Relaxed point defects in Gd3Y2SbPt2 (I-42m)

Each is one defect in a periodic cell, named by the atoms that it adds and removes. Nearby atoms may have rearranged, and its site needn't be the most stable one. Unless it was free, the lattice is the bulk crystal's, which may come from another functional.

One interstitial H atom (Gd6HPt4Sb2Y4, net moment 44 μB), relaxed in PBE with the lattice free:
17
Lattice="-7.803 0 0 0 -7.803 0 11.7044 11.7044 6.9339" pbc="T T T"
Y -1.21 -1.22 1.518
Y 1.232 1.222 1.518
Gd -2.661 -5.13 1.563
Gd -5.12 -2.671 1.563
Pt 1.089 -1.077 3.446
Pt -1.067 1.079 3.446
Gd 3.912 0.001 3.459
Pt 2.834 2.824 3.473
Gd 0.011 3.902 3.459
Pt 4.99 4.981 3.473
Y 5.133 2.682 5.401
Y 2.691 5.123 5.401
Gd 6.584 6.574 5.356
Gd 1.24 9.033 5.356
H 3.912 3.902 6.926
Sb 7.814 3.902 6.926
Sb 3.912 7.804 6.926
